Relaxed surfaces of FeCo2N3 (Imm2)

Miller indices refer to the conventional cell with roughly a = 3.0 Å, b = 9.0 Å, c = 4.2 Å. A slab's termination, or an adsorbate's site, needn't be the most stable one. Unless it was free, the lattice is the bulk crystal's, which may come from another functional.

A (101) slab (10 Co, 5 Fe and 15 N atoms, net moment 4.5 μB), relaxed in r2SCAN with the first 9 atoms held:
30
Lattice="5.1573 0 0 -2.5214 4.499 0 0 0 24.5923" pbc="T T F"
N 1.685 2.876 10.202
Co 4.345 1.412 11.95
Fe 1.677 2.863 12.017
Co -0.892 4.48 11.95
N 2.584 1.427 12.557
N -0.018 2.952 12.557
N 2.539 4.333 12.642
Co 2.483 1.438 14.39
Co 0.041 2.869 14.39
Co 2.618 1.247 7.326
Co -0.192 2.893 7.326
Fe 0.037 0.062 7.384
N 3.213 2.902 7.489
N 0.961 4.222 7.489
N 0.93 1.587 7.741
Co 3.388 2.919 9.398
Co 0.89 4.382 9.398
Fe 0.812 1.385 9.601
N 4.257 1.411 10.118
N -0.851 4.404 10.118
Fe 2.531 4.319 14.455
N 0.754 1.286 15.049
N 3.432 2.887 15.017
N 0.841 4.406 15.017
Fe 0.763 1.302 16.865
Co 3.362 2.889 16.851
Co 0.876 4.346 16.851
N 1.615 2.757 17.349
N 4.234 1.372 17.373
N -0.873 4.365 17.373

A (010) slab (6 Co, 3 Fe and 9 N atoms, net moment 4 μB), relaxed in r2SCAN:
18
Lattice="2.9676 0 0 0 4.2874 0 0 0 26.0557" pbc="T T F"
N 0 1.141 7.073
Co 1.484 2.02 7.338
Fe 0 0.097 8.494
N 1.484 3.334 8.587
Co 1.484 2.076 9.992
N 0 0.991 10.054
N 1.484 3.155 11.512
Co 0 4.24 11.606
N 0 1.153 13.028
Fe 1.484 2.207 13.028
Co 0 4.24 14.449
N 1.484 3.155 14.543
N 0 0.991 16.002
Co 1.484 2.076 16.064
N 1.484 3.334 17.468
Fe 0 0.097 17.561
Co 1.484 2.02 18.718
N 0 1.141 18.983

A (031) slab (10 Co, 5 Fe and 15 N atoms, net moment 4.9 μB), relaxed in r2SCAN with the first 9 atoms held:
30
Lattice="2.9676 0 0 1.4838 7.8205 0 0 0 24.5982" pbc="T T F"
Fe 2.968 3.585 10.21
Co 1.484 6.057 10.199
N 1.484 0.929 11.949
N 2.968 3.508 11.99
N 1.484 6.252 12.055
Co 1.484 4.447 12.526
Co 2.968 1.762 12.639
Fe 2.968 7.111 12.649
N 1.484 4.455 14.389
N 2.967 1.717 7.2
N 1.484 4.315 7.207
N 2.967 7.009 7.205
Fe 2.967 0.038 7.726
Co 1.484 2.605 7.733
Co 2.968 5.21 7.67
N 2.968 5.224 9.504
N 1.483 7.797 9.517
N 1.484 2.723 9.583
Co 1.483 0.921 10.084
N 2.967 7.085 14.419
N 2.968 1.986 14.485
Co 2.967 0.192 15.05
Fe 1.484 2.833 15.13
Co 2.968 5.316 15.115
N 2.968 0.234 16.93
N 1.484 2.783 16.95
N 2.969 5.461 17.003
Co 2.968 3.69 17.338
Co 1.485 1.067 17.412
Fe 1.485 6.365 17.386

A (051) slab (14 Co, 7 Fe and 21 N atoms, net moment 8 μB), relaxed in r2SCAN with the first 16 atoms held:
42
Lattice="2.9676 0 0 1.4838 11.6055 0 0 0 25.4723" pbc="T T F"
Co 1.484 10.401 10.857
N 1.484 7.021 10.986
Fe 2.968 7.987 11.387
N 2.968 4.325 11.499
Co 1.484 5.356 11.827
N 1.484 1.796 12.002
Co 2.968 2.755 12.501
N 1.484 10.981 12.63
Fe 1.484 0.341 13.031
N 2.968 8.285 13.143
Co 1.484 9.316 13.471
N 1.484 5.755 13.646
Co 2.968 6.715 14.145
N 2.968 3.335 14.274
Fe 1.484 4.301 14.674
N 1.484 0.639 14.787
N 2.968 1.48 7.163
Co 1.484 2.232 7.713
N 2.968 10.632 7.784
Fe 1.484 11.591 8.094
N 1.484 8.07 8.276
Co 2.968 8.988 8.587
N 2.968 5.582 8.831
Co 1.484 6.542 9.184
N 1.484 3.095 9.324
Fe 2.968 4.077 9.709
N 2.968 0.351 9.851
Co 1.484 1.408 10.176
N 2.968 9.438 10.362
Co 2.968 1.69 15.183
N 1.484 9.678 15.33
Co 2.968 10.67 15.843
N 2.968 7.302 15.926
Fe 1.484 8.238 16.41
N 1.484 4.655 16.465
Co 2.968 5.62 16.621
N 2.968 2.125 17.016
Co 1.484 3.067 17.28
N 2.968 11.2 17.658
Fe 2.968 0.571 17.833
N 1.484 8.564 18.139
Co 2.968 9.502 18.277
